Relaxed structures from a DFT study of interstitial O in amorphous Ga2O3

They can include metastable forms and reference structures, such as a clean host or a free molecule. Learned potentials proposed many of the starting structures, and made any amorphous part.

A periodic cell (Ga72O109), relaxed in r2SCAN:
181
Lattice="12.9476 0 0 0 12.9476 0 0 0 12.9476" pbc="T T T"
Ga 2.114 1.11 0.067
O 12.293 5.914 0.194
O 2.688 7.04 0.243
Ga 2.177 8.814 0.224
O 10.476 0.445 0.395
Ga 9.222 4.888 0.434
Ga 12.361 10.126 0.434
O 5.913 11.563 0.401
Ga 6.468 5.899 0.468
O 4.148 9.635 0.512
O 0.396 0.827 0.769
O 7.991 9.591 0.938
Ga 6.092 9.705 0.858
O 0.196 3.523 0.969
O 3.575 3.858 1.037
O 7.554 4.513 1.042
Ga 6.97 2.626 1.072
O 10.435 3.656 1.063
Ga 3.223 11.145 1.157
O 5.528 1.347 1.342
O 11.429 8.552 1.299
Ga 3.563 5.701 1.385
O 9.503 6.535 1.376
Ga 10.025 1.898 1.451
Ga 11.326 6.716 1.524
O 6.708 7.32 1.643
O 10.142 9.132 1.66
O 1.862 9.975 1.711
O 2.67 1.516 1.827
Ga 5.593 12.587 1.922
Ga 8.454 8.01 1.958
Ga 4.242 2.526 2.152
O 12.061 10.926 2.152
Ga 0.151 1.912 2.253
O 8.357 1.938 2.291
Ga 0.458 4.741 2.309
O 2.087 5.568 2.551
O 3.891 12.098 2.602
O 5.919 3.355 2.696
O 5.913 9.666 2.716
O 11.304 1.553 2.784
O 4.831 5.967 2.808
O 12.219 6.068 2.98
Ga 5.372 7.854 3.035
O 3.532 8.097 3.006
Ga 10.727 10.111 3.212
O 6.892 12.243 3.174
O 0.869 0.521 3.429
Ga 0.069 11.841 3.429
Ga 2.769 0.528 3.505
O 0.375 3.31 3.53
Ga 7.803 0.833 3.602
Ga 6.117 4.888 3.617
Ga 2.358 9.434 3.607
O 9.16 10.963 3.748
O 8.193 8.491 3.752
Ga 7.324 10.349 3.802
O 3.949 2.006 3.936
Ga 2.62 6.696 3.893
O 1.293 7.972 4.124
O 11.294 8.583 4.077
O 7.691 5.615 4.239
O 1.449 10.903 4.23
Ga 10.687 1.977 4.461
O 10.12 3.687 4.452
Ga 12.671 7.158 4.476
O 9.349 0.705 4.683
O 11.583 11.786 4.651
O 5.709 7.593 4.87
O 6.911 1.756 4.96
Ga 5.242 2.538 5.126
Ga 7.621 7.33 5.105
Ga 0.134 3.589 5.29
O 5.487 4.401 5.342
Ga 9.058 4.818 5.294
O 3.477 9.772 5.278
O 2.781 0.093 5.395
O 0.535 5.481 5.372
O 3.127 5.946 5.437
Ga 9.665 11.764 5.378
O 6.518 10.186 5.476
O 9.519 6.711 5.71
Ga 10.514 8.313 5.738
O 11.976 1.55 5.838
Ga 2.402 11.238 5.87
Ga 5.018 9.023 6.08
O 1.725 3.149 6.17
O 12.089 7.483 6.239
O 9.854 9.921 6.23
O 7.981 12.325 6.188
Ga 12.151 12.637 6.24
Ga 8.139 1.196 6.335
Ga 4.701 5.754 6.37
Ga 2.588 1.554 6.551
Ga 2.023 5.003 6.65
O 4.393 1.999 6.684
O 11.903 4.028 6.658
O 0.679 11.757 6.781
O 7.466 7.475 6.96
Ga 6.743 11.279 7.038
O 9.534 2.131 7.071
O 8.448 4.705 7.051
Ga 12.248 5.851 7.121
O 10.559 12.232 7.11
O 4.685 7.385 7.266
Ga 11.263 2.565 7.509
O 3.633 4.773 7.63
O 7.134 2.013 7.679
Ga 9.059 6.435 7.743
O 2.984 11.098 7.716
O 5.516 9.907 7.752
Ga 5.485 1.418 8.048
O 0.923 5.686 8.023
Ga 9.929 10.661 7.953
O 5.598 12.527 7.979
O 1.849 0.948 8.161
Ga 7.586 8.853 8.184
Ga 8.504 3.256 8.281
O 10.857 6.001 8.276
O 8.068 10.629 8.288
O 9.428 8.302 8.398
Ga 1.568 12.059 8.4
Ga 4.496 11.252 8.821
O 12.157 1.691 8.888
Ga 5.098 7.16 9.032
O 10.231 3.453 9.132
Ga 3.814 3.978 9.262
O 5.532 5.388 9.345
O 4.545 2.253 9.413
O 1.835 3.452 9.406
O 10.948 10.205 9.436
O 8.694 5.934 9.537
O 6.657 8.029 9.527
Ga 0.96 1.837 9.591
Ga 0.907 5.019 9.763
O 0.665 11.36 9.795
O 7.469 3.436 9.869
Ga 10.558 5.297 10.027
Ga 10.315 8.516 10.002
O 3.29 12.381 10.023
Ga 10.704 1.92 10.173
Ga 7.155 5.19 10.205
O 8.946 1.254 10.377
O 4.071 7.74 10.473
O 5.33 10.748 10.494
O 12.309 4.681 10.634
Ga 4.167 0.915 10.715
O 11.377 7.242 10.665
Ga 11.899 11.23 10.694
O 1.419 6.453 10.844
O 6.021 0.579 10.908
O 11.114 12.89 10.873
O 3.488 4.668 10.957
Ga 7.253 2.099 11.129
O 1.04 0.893 11.183
Ga 7.335 7.942 11.213
O 8.923 8.793 11.236
Ga 1.856 11.562 11.281
Ga 4.409 9.39 11.44
Ga 3.219 6.441 11.495
O 2.567 9.797 11.521
Ga 6.425 11.854 11.568
O 11.614 2.344 11.725
O 10.051 4.8 11.775
O 7.332 6.198 11.796
Ga 12.842 7.059 11.755
O 8.271 11.651 11.806
Ga 9.286 0.288 11.941
O 3.433 1.981 11.987
O 6.073 3.204 12.232
O 6.073 8.814 12.165
O 10.896 10.341 12.203
Ga 12.235 0.631 12.283
Ga 4.314 3.66 12.299
O 0.156 11.456 12.254
Ga 11.79 4.035 12.529
Ga 9.125 10.124 12.533
O 8.074 1.66 12.737
O 0.378 8.617 12.683
O 4.777 5.751 12.844
O 2.809 12.312 12.762

A periodic cell (Ga72O109), relaxed in HSE06:
181
Lattice="12.9476 0 0 0 12.9476 0 0 0 12.9476" pbc="T T T"
Ga 2.117 1.1 0.07
O 12.281 5.924 0.19
O 2.704 7.045 0.241
Ga 2.17 8.809 0.228
O 10.475 0.471 0.388
Ga 9.225 4.898 0.435
Ga 12.346 10.117 0.432
O 5.927 11.57 0.395
Ga 6.469 5.904 0.454
O 4.167 9.646 0.5
O 0.395 0.856 0.755
Ga 6.108 9.714 0.843
O 8.004 9.572 0.909
O 0.179 3.54 0.989
O 3.58 3.856 1.042
O 7.554 4.516 1.013
Ga 6.97 2.632 1.071
O 10.426 3.657 1.052
Ga 3.233 11.137 1.152
O 11.401 8.552 1.309
O 5.543 1.349 1.365
Ga 3.567 5.698 1.388
O 9.508 6.533 1.386
Ga 10.021 1.907 1.456
Ga 11.331 6.717 1.531
O 6.712 7.313 1.641
O 10.156 9.119 1.697
O 1.891 9.962 1.718
O 2.686 1.51 1.82
Ga 5.602 12.584 1.92
Ga 8.456 8.012 1.953
Ga 4.253 2.525 2.152
O 12.071 10.909 2.156
Ga 0.138 1.917 2.252
O 8.353 1.933 2.287
Ga 0.468 4.742 2.332
O 2.095 5.573 2.556
O 3.899 12.102 2.587
O 5.92 3.374 2.691
O 5.938 9.667 2.698
O 11.297 1.569 2.788
O 4.824 5.976 2.818
O 12.235 6.079 2.982
Ga 5.384 7.864 3.029
O 3.547 8.102 3.021
Ga 10.739 10.113 3.232
O 6.903 12.245 3.168
O 0.875 0.509 3.397
Ga 0.078 11.831 3.425
Ga 2.773 0.529 3.492
O 0.376 3.304 3.539
Ga 7.8 0.836 3.602
Ga 6.1 4.893 3.631
Ga 2.364 9.427 3.618
O 8.193 8.489 3.745
Ga 7.327 10.349 3.804
O 9.164 10.952 3.764
O 3.956 2.001 3.932
Ga 2.65 6.691 3.897
O 1.317 7.957 4.14
O 11.318 8.591 4.096
O 1.449 10.894 4.232
O 7.675 5.614 4.254
Ga 10.678 1.974 4.466
O 10.104 3.677 4.473
Ga 12.688 7.163 4.481
O 11.587 11.784 4.64
O 9.341 0.703 4.684
O 5.721 7.62 4.861
O 6.905 1.747 4.96
Ga 5.238 2.53 5.129
Ga 7.62 7.335 5.1
Ga 0.139 3.583 5.298
Ga 9.05 4.826 5.293
O 3.477 9.779 5.283
O 2.763 0.097 5.385
O 5.476 4.393 5.351
O 0.536 5.47 5.382
O 3.13 5.934 5.446
Ga 9.658 11.763 5.385
O 6.517 10.198 5.473
O 9.524 6.709 5.705
Ga 10.526 8.304 5.743
O 11.964 1.542 5.837
Ga 2.398 11.242 5.869
Ga 5.02 9.029 6.074
O 1.724 3.141 6.177
O 12.094 7.467 6.24
O 9.875 9.914 6.235
O 7.982 12.328 6.201
Ga 12.146 12.63 6.229
Ga 8.131 1.196 6.337
Ga 4.687 5.729 6.399
Ga 2.582 1.544 6.553
O 4.389 1.978 6.679
O 11.908 4.016 6.659
Ga 2.016 4.998 6.651
O 0.675 11.764 6.779
O 7.486 7.479 6.952
Ga 6.742 11.274 7.04
O 9.524 2.122 7.083
O 8.451 4.702 7.05
Ga 12.249 5.84 7.122
O 10.561 12.222 7.099
O 4.701 7.373 7.259
Ga 11.251 2.562 7.506
O 3.617 4.758 7.643
O 7.125 2.018 7.676
Ga 9.066 6.426 7.738
O 5.501 9.918 7.739
O 2.978 11.113 7.713
Ga 5.483 1.414 8.046
O 0.918 5.674 8.027
Ga 9.936 10.659 7.95
O 5.602 12.526 7.985
O 1.835 0.946 8.161
Ga 7.614 8.841 8.18
Ga 8.497 3.257 8.282
O 10.857 5.991 8.273
O 8.075 10.615 8.271
O 9.445 8.294 8.394
Ga 1.56 12.056 8.401
Ga 4.492 11.254 8.814
O 12.144 1.705 8.89
Ga 5.103 7.169 9.03
O 10.221 3.455 9.13
Ga 3.778 3.954 9.269
O 5.539 5.404 9.331
O 4.528 2.242 9.403
O 1.82 3.452 9.431
O 10.946 10.215 9.439
O 8.695 5.932 9.529
O 6.66 8.044 9.515
Ga 0.946 1.833 9.59
Ga 0.898 5.025 9.768
O 0.663 11.36 9.797
O 7.465 3.439 9.872
Ga 10.554 5.296 10.026
Ga 10.325 8.522 9.995
O 3.285 12.377 10.026
Ga 10.698 1.934 10.174
Ga 7.152 5.197 10.188
O 8.95 1.264 10.387
O 4.075 7.739 10.474
O 5.318 10.754 10.495
O 12.302 4.695 10.637
Ga 4.16 0.91 10.711
O 11.392 7.257 10.653
Ga 11.898 11.239 10.701
O 6.013 0.583 10.905
O 1.421 6.445 10.854
O 11.118 12.896 10.882
O 3.505 4.668 10.957
Ga 7.244 2.103 11.133
O 1.028 0.897 11.179
Ga 7.335 7.949 11.199
O 8.921 8.799 11.211
Ga 1.849 11.546 11.285
Ga 4.409 9.391 11.443
Ga 3.225 6.44 11.495
O 2.566 9.789 11.535
Ga 6.42 11.86 11.559
O 11.612 2.363 11.717
O 10.053 4.821 11.778
O 7.316 6.208 11.777
Ga 12.84 7.061 11.755
O 8.267 11.664 11.799
Ga 9.281 0.3 11.946
O 3.427 1.973 11.984
O 6.06 3.19 12.239
O 6.081 8.823 12.152
O 10.886 10.342 12.207
Ga 12.235 0.659 12.272
Ga 4.307 3.653 12.303
O 0.152 11.438 12.252
Ga 11.783 4.048 12.534
Ga 9.114 10.131 12.503
O 8.064 1.66 12.735
O 0.372 8.61 12.699
O 2.793 12.301 12.764
O 4.775 5.744 12.852

A periodic cell (Ga72O109, charge -1, net moment 1 μB), relaxed in r2SCAN:
181
Lattice="12.9476 0 0 0 12.9476 0 0 0 12.9476" pbc="T T T"
O 4.714 5.77 0.002
Ga 2.186 1.085 0.104
O 11.991 5.995 0.225
O 10.503 0.492 0.346
Ga 6.518 6.005 0.26
O 2.655 7.049 0.298
Ga 2.096 8.794 0.29
O 6.023 11.614 0.386
Ga 9.139 5.184 0.544
O 4.305 9.635 0.514
Ga 12.187 10.066 0.463
O 0.435 0.948 0.729
O 10.342 3.713 0.713
Ga 6.269 9.722 0.839
Ga 7.047 2.629 0.897
O 0.253 3.649 1.032
O 7.441 4.512 0.991
O 8.241 9.584 0.984
O 3.667 3.841 1.095
Ga 3.335 11.09 1.166
Ga 10.047 1.972 1.354
O 10.838 8.695 1.432
O 5.641 1.47 1.512
Ga 3.587 5.705 1.485
Ga 11.304 6.92 1.704
O 6.518 7.365 1.666
O 2.707 1.525 1.844
Ga 8.393 7.798 1.759
O 1.948 9.979 1.758
Ga 5.685 12.621 1.914
O 9.595 6.308 2.008
O 8.395 2.064 2.21
O 12.018 10.842 2.177
Ga 0.232 1.907 2.291
Ga 4.263 2.568 2.295
Ga 0.528 4.794 2.445
O 3.976 12.127 2.573
O 11.329 1.729 2.695
O 2.162 5.566 2.679
O 6.013 9.8 2.675
O 4.691 6.008 3.039
O 12.383 6.196 3.006
Ga 5.399 8.002 3.024
O 3.582 8.162 3.002
Ga 10.653 9.758 2.978
O 7.044 12.297 3.101
O 5.761 3.408 3.217
O 0.89 0.429 3.36
Ga 0.048 11.748 3.445
Ga 2.79 0.479 3.506
Ga 7.849 0.937 3.53
O 0.441 3.296 3.575
O 8.3 8.485 3.602
O 9.316 10.885 3.634
Ga 2.403 9.413 3.678
Ga 7.46 10.359 3.741
Ga 5.994 5.056 3.929
O 3.856 1.959 4.024
Ga 2.914 6.649 4.019
O 11.428 8.556 4.134
O 7.676 5.692 4.298
O 1.506 7.898 4.32
O 1.4 10.826 4.298
Ga 10.709 2.036 4.411
O 10.132 3.742 4.412
O 9.415 0.73 4.573
Ga 12.836 7.165 4.569
O 11.667 11.976 4.702
O 5.795 7.722 4.82
O 6.955 1.703 4.963
Ga 5.314 2.625 5.028
Ga 7.69 7.447 5.053
Ga 9.826 11.762 5.24
Ga 9.077 4.885 5.256
O 3.548 9.84 5.272
O 2.753 0.048 5.407
Ga 0.152 3.511 5.355
O 0.573 5.439 5.436
O 6.626 10.206 5.416
O 3.28 5.872 5.613
O 5.589 4.438 5.667
O 9.599 6.752 5.716
O 12.042 1.653 5.793
Ga 10.625 8.344 5.8
Ga 2.395 11.214 5.913
Ga 5.064 9.022 6.076
O 8.132 12.277 6.108
O 10.015 10.003 6.2
Ga 8.197 1.137 6.278
O 1.725 3.115 6.252
O 12.189 7.501 6.318
Ga 12.246 12.729 6.29
Ga 2.658 1.54 6.521
O 4.451 2.001 6.621
O 11.88 4.05 6.663
Ga 2.034 5.002 6.677
Ga 4.795 5.643 6.861
O 7.515 7.561 6.919
O 0.722 11.789 6.876
O 9.555 2.16 6.978
O 8.504 4.727 7.043
Ga 6.836 11.284 6.963
Ga 12.26 5.84 7.139
O 10.628 12.367 7.109
O 4.585 7.519 7.277
Ga 11.252 2.581 7.488
O 7.202 1.893 7.674
Ga 9.081 6.473 7.689
O 5.609 9.938 7.708
O 3.025 11.051 7.739
O 3.468 4.671 7.834
Ga 10.001 10.805 7.898
O 5.642 12.51 7.926
Ga 5.503 1.403 7.986
O 0.879 5.621 8.11
O 1.893 0.972 8.184
Ga 8.5 3.22 8.195
Ga 7.694 8.899 8.2
O 8.16 10.681 8.25
O 10.861 5.985 8.285
O 9.539 8.3 8.274
Ga 1.679 12.059 8.488
O 5.729 5.627 8.633
Ga 4.572 11.211 8.779
O 12.126 1.668 8.853
Ga 5.174 7.386 9.016
O 10.214 3.447 9.125
Ga 3.475 3.716 9.348
O 4.472 2.153 9.366
O 11.012 10.253 9.359
O 8.684 6.004 9.546
O 6.73 8.18 9.55
Ga 0.892 1.725 9.608
O 1.643 3.405 9.688
O 7.383 3.417 9.727
Ga 7.038 5.188 9.848
O 0.705 11.301 9.829
Ga 0.783 5.051 9.856
Ga 10.388 8.556 9.889
Ga 10.489 5.284 9.983
O 3.261 12.336 10.017
Ga 10.723 1.924 10.173
O 8.972 1.263 10.329
O 4.106 7.743 10.521
O 5.291 10.744 10.497
O 11.41 7.285 10.621
Ga 4.167 0.85 10.705
Ga 11.926 11.224 10.682
O 6.028 0.545 10.843
O 12.166 4.761 10.782
O 3.706 4.68 10.902
O 11.129 12.894 10.855
Ga 7.265 2.078 11.025
O 1.396 6.364 11.008
O 8.919 8.855 10.98
O 1.038 0.775 11.173
O 6.534 6.118 11.296
Ga 7.476 7.742 11.255
Ga 1.838 11.511 11.353
Ga 4.481 9.357 11.526
Ga 6.447 11.822 11.52
O 9.541 4.815 11.638
Ga 3.29 6.423 11.57
O 2.563 9.753 11.639
O 11.72 2.374 11.682
O 8.294 11.631 11.716
Ga 12.76 7.048 11.836
Ga 9.309 0.249 11.888
O 3.438 1.974 11.961
O 6.28 8.909 12.12
O 10.865 10.328 12.126
O 6.075 3.097 12.173
Ga 12.269 0.61 12.274
Ga 4.359 3.655 12.335
O 0.113 11.424 12.31
Ga 9.087 10.045 12.366
O 8.064 1.566 12.646
Ga 11.941 4.031 12.628
O 2.84 12.282 12.792
O 8.287 6.907 12.899
O 0.256 8.563 12.871

A periodic cell (Ga72O109, charge -1, net moment 1 μB), relaxed in HSE06:
181
Lattice="12.9476 0 0 0 12.9476 0 0 0 12.9476" pbc="T T T"
O 4.719 5.751 0.001
Ga 2.194 1.083 0.111
O 11.981 6.01 0.214
O 10.507 0.523 0.336
Ga 6.52 5.998 0.26
O 2.683 7.057 0.296
Ga 2.097 8.791 0.295
O 6.034 11.626 0.383
O 4.32 9.655 0.508
Ga 12.189 10.066 0.461
Ga 9.135 5.18 0.567
O 0.438 0.982 0.715
O 10.335 3.72 0.703
Ga 6.275 9.738 0.833
Ga 7.051 2.619 0.887
O 0.239 3.666 1.037
O 7.439 4.501 0.982
O 8.242 9.575 0.975
O 3.678 3.835 1.104
Ga 3.336 11.091 1.164
Ga 10.053 1.989 1.358
O 10.852 8.701 1.437
O 5.655 1.474 1.529
Ga 3.596 5.699 1.487
Ga 11.306 6.926 1.7
O 6.51 7.35 1.675
O 2.722 1.52 1.843
Ga 8.376 7.795 1.761
O 1.971 9.968 1.764
Ga 5.692 12.623 1.916
O 9.597 6.323 2.005
O 8.397 2.05 2.2
O 12.028 10.84 2.178
Ga 0.223 1.907 2.292
Ga 4.273 2.563 2.301
Ga 0.532 4.795 2.451
O 3.982 12.131 2.561
O 11.327 1.738 2.7
O 2.163 5.573 2.673
O 6.027 9.796 2.667
O 4.684 6.005 3.046
O 12.387 6.2 2.999
Ga 5.404 8.01 3.027
O 3.591 8.163 3.023
Ga 10.665 9.761 2.977
O 7.05 12.297 3.097
O 5.751 3.413 3.238
O 0.897 0.418 3.332
Ga 0.053 11.744 3.448
Ga 2.795 0.478 3.5
Ga 7.852 0.936 3.53
O 0.438 3.295 3.575
O 8.287 8.48 3.603
O 9.32 10.869 3.645
Ga 2.406 9.408 3.691
Ga 7.46 10.354 3.746
Ga 5.979 5.058 3.946
O 3.865 1.945 4.022
Ga 2.919 6.644 4.019
O 11.429 8.554 4.13
O 7.662 5.69 4.312
O 1.51 7.891 4.316
O 1.401 10.822 4.301
Ga 10.705 2.031 4.415
O 10.123 3.732 4.436
O 9.413 0.726 4.574
Ga 12.839 7.166 4.561
O 11.669 11.975 4.698
O 5.795 7.734 4.822
O 6.957 1.697 4.96
Ga 5.316 2.62 5.031
Ga 7.683 7.446 5.054
Ga 9.827 11.756 5.245
Ga 9.07 4.889 5.254
O 3.541 9.842 5.284
O 2.734 0.052 5.4
Ga 0.162 3.511 5.355
O 0.573 5.434 5.44
O 6.62 10.215 5.416
O 3.272 5.88 5.623
O 5.57 4.439 5.676
O 9.595 6.753 5.711
O 12.036 1.644 5.792
Ga 10.628 8.337 5.79
Ga 2.392 11.219 5.916
Ga 5.06 9.027 6.08
O 8.136 12.275 6.116
O 1.733 3.114 6.246
O 10.03 9.994 6.203
Ga 8.192 1.134 6.279
O 12.185 7.488 6.303
Ga 12.242 12.719 6.286
Ga 2.656 1.535 6.522
O 4.449 1.983 6.616
O 11.898 4.037 6.668
Ga 2.033 5 6.682
Ga 4.784 5.643 6.873
O 7.529 7.568 6.917
O 0.724 11.795 6.877
O 9.55 2.147 6.992
O 8.508 4.723 7.037
Ga 6.838 11.28 6.965
Ga 12.266 5.835 7.132
O 10.631 12.351 7.1
O 4.594 7.521 7.282
Ga 11.248 2.572 7.474
O 7.194 1.899 7.666
Ga 9.082 6.473 7.682
O 5.604 9.944 7.706
O 3.027 11.068 7.74
O 3.463 4.668 7.842
Ga 10.005 10.796 7.897
O 5.649 12.51 7.931
Ga 5.5 1.4 7.983
O 0.877 5.619 8.112
O 1.883 0.971 8.183
Ga 8.493 3.221 8.19
Ga 7.707 8.889 8.207
O 8.164 10.669 8.238
O 10.861 5.981 8.266
O 9.543 8.298 8.284
Ga 1.678 12.059 8.492
O 5.723 5.633 8.639
O 12.117 1.678 8.85
Ga 4.576 11.214 8.778
Ga 5.178 7.391 9.019
O 10.205 3.445 9.123
O 4.46 2.15 9.358
Ga 3.464 3.714 9.355
O 11.004 10.265 9.368
O 8.688 5.985 9.52
Ga 0.883 1.732 9.601
O 6.736 8.179 9.552
O 1.631 3.412 9.687
O 7.383 3.418 9.726
Ga 7.041 5.192 9.839
O 0.706 11.303 9.832
Ga 0.773 5.059 9.859
Ga 10.483 5.26 9.947
Ga 10.395 8.563 9.892
O 3.26 12.337 10.023
Ga 10.721 1.924 10.168
O 8.976 1.268 10.336
O 4.111 7.742 10.527
O 5.287 10.749 10.501
O 11.454 7.317 10.593
Ga 4.161 0.853 10.7
Ga 11.928 11.234 10.689
O 6.022 0.546 10.838
O 12.15 4.774 10.776
O 3.695 4.672 10.91
O 11.134 12.902 10.861
Ga 7.258 2.076 11.019
O 1.395 6.356 11.019
O 8.931 8.839 10.997
O 1.023 0.784 11.161
O 6.551 6.117 11.295
Ga 7.472 7.747 11.265
Ga 1.835 11.502 11.356
Ga 4.484 9.361 11.53
Ga 6.448 11.829 11.517
O 9.529 4.851 11.633
Ga 3.292 6.42 11.568
O 11.712 2.395 11.671
O 2.569 9.751 11.652
O 8.295 11.635 11.721
Ga 12.761 7.061 11.833
Ga 9.309 0.256 11.891
O 3.436 1.968 11.96
O 6.28 8.913 12.122
O 10.864 10.338 12.133
O 6.068 3.086 12.173
Ga 12.273 0.644 12.261
Ga 4.357 3.652 12.341
O 0.115 11.415 12.306
Ga 9.089 10.048 12.365
O 8.054 1.561 12.635
Ga 11.935 4.045 12.632
O 2.824 12.278 12.795
O 8.276 6.897 12.912
O 0.262 8.563 12.882

A periodic cell (Ga72O109, charge -2), relaxed in r2SCAN:
181
Lattice="12.9476 0 0 0 12.9476 0 0 0 12.9476" pbc="T T T"
Ga 2.15 1.078 0.073
Ga 6.532 5.979 0.238
O 12.121 6.005 0.292
O 2.706 7.057 0.285
Ga 2.109 8.787 0.28
O 10.486 0.513 0.378
O 6.034 11.611 0.388
Ga 9.18 5.124 0.501
O 4.307 9.646 0.503
Ga 12.202 10.04 0.471
O 0.414 0.887 0.751
Ga 6.268 9.717 0.836
Ga 7.05 2.608 0.899
O 0.16 3.598 1.003
O 10.35 3.706 1.027
O 7.457 4.486 0.95
O 8.24 9.568 0.988
O 3.638 3.827 1.081
Ga 3.329 11.097 1.157
O 10.877 8.713 1.434
O 5.633 1.453 1.506
Ga 10.05 1.962 1.453
Ga 3.572 5.69 1.468
Ga 11.305 6.927 1.695
O 6.501 7.333 1.671
Ga 8.371 7.77 1.74
O 1.954 9.975 1.747
O 2.72 1.494 1.808
Ga 5.679 12.61 1.918
O 9.591 6.326 1.96
O 8.353 2.001 2.226
O 12.028 10.855 2.183
Ga 0.183 1.939 2.263
Ga 4.254 2.554 2.269
Ga 0.464 4.797 2.358
O 2.113 5.575 2.631
O 3.969 12.117 2.574
O 6.006 9.779 2.671
O 11.33 1.612 2.773
O 4.662 5.989 3.029
O 12.345 6.187 3.024
Ga 5.386 7.984 3.021
O 3.571 8.159 3.003
Ga 10.668 9.767 2.981
O 7.022 12.264 3.119
O 5.759 3.4 3.197
O 0.885 0.465 3.366
Ga 0.037 11.79 3.444
Ga 2.773 0.487 3.489
Ga 7.826 0.901 3.56
O 0.404 3.324 3.555
O 8.287 8.471 3.598
O 9.314 10.876 3.643
Ga 2.39 9.419 3.67
Ga 7.459 10.331 3.739
Ga 5.989 5.052 3.905
O 3.839 1.969 4.005
Ga 2.872 6.638 3.987
O 11.419 8.564 4.148
O 7.673 5.684 4.295
O 1.483 7.906 4.301
O 1.398 10.847 4.283
O 10.121 3.714 4.436
Ga 10.71 2.013 4.46
O 9.395 0.717 4.604
Ga 12.82 7.154 4.569
O 11.662 11.976 4.718
O 5.79 7.708 4.817
O 6.928 1.678 4.981
Ga 5.301 2.623 5.012
Ga 7.689 7.439 5.053
Ga 0.146 3.549 5.331
Ga 9.076 4.88 5.257
O 3.537 9.843 5.266
Ga 9.819 11.753 5.253
O 2.752 0.058 5.4
O 0.581 5.456 5.427
O 6.623 10.189 5.418
O 5.582 4.436 5.643
O 3.279 5.886 5.586
O 9.604 6.741 5.719
O 12.041 1.654 5.831
Ga 10.619 8.342 5.812
Ga 2.387 11.225 5.903
Ga 5.057 9.023 6.066
O 8.12 12.266 6.126
O 1.722 3.13 6.226
O 10.01 10.003 6.214
Ga 8.195 1.13 6.294
O 12.184 7.501 6.326
Ga 12.236 12.737 6.306
Ga 2.641 1.552 6.511
O 4.44 2.005 6.61
O 11.89 4.069 6.665
Ga 2.042 5.013 6.658
Ga 4.799 5.652 6.834
O 7.532 7.567 6.919
O 0.719 11.797 6.874
O 9.559 2.157 6.981
O 8.503 4.725 7.042
Ga 6.828 11.265 6.971
O 10.62 12.364 7.122
Ga 12.264 5.854 7.173
O 4.586 7.523 7.263
Ga 11.25 2.613 7.511
O 7.201 1.899 7.682
Ga 9.104 6.457 7.71
O 5.584 9.944 7.704
O 3.017 11.063 7.73
O 3.487 4.668 7.802
Ga 10.004 10.805 7.916
O 5.639 12.509 7.918
Ga 5.5 1.399 7.966
O 0.92 5.658 8.086
O 1.883 0.988 8.179
Ga 8.508 3.225 8.2
Ga 7.738 8.884 8.21
O 10.872 5.989 8.325
O 9.577 8.309 8.278
O 8.158 10.674 8.26
Ga 1.68 12.079 8.484
O 5.743 5.632 8.6
Ga 4.563 11.216 8.776
O 12.118 1.682 8.872
Ga 5.198 7.392 8.995
O 10.209 3.461 9.113
Ga 3.507 3.716 9.318
O 4.489 2.147 9.355
O 11.019 10.275 9.382
O 8.681 6.023 9.538
O 6.742 8.194 9.548
Ga 0.887 1.755 9.611
O 1.68 3.414 9.634
O 7.399 3.426 9.741
Ga 0.849 5.074 9.832
Ga 7.049 5.2 9.824
O 0.705 11.338 9.828
Ga 10.412 8.571 9.907
O 3.257 12.34 10.006
Ga 10.505 5.351 10.079
Ga 10.689 1.961 10.174
O 8.959 1.25 10.326
O 4.136 7.745 10.501
O 5.292 10.752 10.493
O 11.445 7.322 10.649
Ga 4.165 0.85 10.7
O 12.261 4.804 10.731
Ga 11.934 11.241 10.72
O 6.022 0.535 10.834
O 3.73 4.676 10.874
O 11.13 12.903 10.892
Ga 7.253 2.069 11.018
O 1.466 6.399 10.977
O 8.926 8.86 10.98
O 1.007 0.838 11.196
O 6.51 6.116 11.268
Ga 7.489 7.727 11.253
Ga 1.845 11.464 11.351
Ga 4.5 9.353 11.514
Ga 6.454 11.821 11.52
Ga 3.332 6.423 11.553
O 2.583 9.726 11.614
O 11.634 2.408 11.696
O 8.299 11.633 11.724
O 9.975 4.823 11.788
Ga 12.811 7.007 11.834
Ga 9.309 0.263 11.909
O 3.427 1.971 11.945
O 6.289 8.911 12.114
O 6.06 3.073 12.17
O 10.862 10.342 12.152
Ga 12.229 0.699 12.288
Ga 4.352 3.65 12.323
O 0.149 11.356 12.302
Ga 9.089 10.045 12.373
O 8.04 1.549 12.637
Ga 11.687 4.096 12.598
O 2.839 12.276 12.768
O 4.725 5.728 12.943
O 8.253 6.895 12.878
O 0.282 8.547 12.865
